Relaxed point defects in In3Ba5HfTa3O18 (P-1)

Each is one defect in a periodic cell, named by the atoms that it adds and removes. Nearby atoms may have rearranged, and its site needn't be the most stable one. Unless it was free, the lattice is the bulk crystal's, which may come from another functional.

One In vacancy (Ba10Hf2In5O36Ta6, net moment 1 μB), relaxed in r2SCAN:
59
Lattice="5.0693 -8.7778 0.0038 -5.0722 -8.7795 0.0093 -8.4538 -14.6346 -9.5566" pbc="T T T"
In -5.932 -27.801 -9.542
In -10.969 -24.871 -9.525
In -5.901 -21.957 -9.546
Ba -9.304 -21.933 -8.372
O -6.883 -20.414 -8.4
O -6.873 -17.664 -8.402
Ba -9.296 -16.12 -8.371
O -6.748 -26.216 -8.298
O -9.233 -24.773 -8.284
O -6.808 -23.437 -8.259
O -4.144 -22.038 -8.307
O -11.805 -20.598 -8.293
O -6.788 -14.592 -8.27
O -9.304 -19.033 -8.191
Ta -7.631 -24.907 -7.188
Ta -2.562 -21.911 -7.185
Ta -7.635 -19.038 -7.136
O -6.016 -24.854 -5.99
Ba -5.907 -21.98 -6.007
O -8.423 -20.483 -6
Ba -0.881 -19.009 -5.994
O -8.386 -17.615 -6.027
Ba -5.936 -16.082 -5.995
O -8.402 -14.556 -5.985
O -3.387 -14.648 -5.973
O -5.938 -13.16 -5.974
O -3.345 -20.551 -5.92
O -6.015 -19.059 -5.942
O -3.372 -17.481 -5.934
Hf -4.236 -19.001 -4.835
In 0.837 -16.095 -4.776
Hf -4.219 -13.191 -4.727
O -2.455 -13.141 -3.665
O -2.541 -19.028 -3.579
O -0.069 -17.637 -3.558
O -5.099 -17.548 -3.59
Ba -2.524 -16.105 -3.561
O -5.101 -14.711 -3.619
Ba -7.578 -13.184 -3.563
O -0.048 -11.706 -3.556
O -5.126 -11.646 -3.626
O -2.457 -7.337 -3.553
O -0.069 -14.572 -3.516
Ba -2.558 -10.216 -3.544
Ta -0.809 -13.151 -2.397
Ta -5.905 -10.279 -2.364
Ta -0.837 -7.289 -2.365
O -1.679 -17.608 -1.273
O -1.795 -14.524 -1.296
O 0.786 -13.149 -1.325
O -1.795 -11.777 -1.304
O 3.324 -11.606 -1.27
O -1.656 -8.75 -1.282
O 0.772 -7.408 -1.272
O -1.725 -5.965 -1.26
Ba 0.836 -16.085 -1.163
O -4.323 -10.174 -1.241
Ba 0.844 -10.243 -1.17
In -3.517 -13.167 -0.677
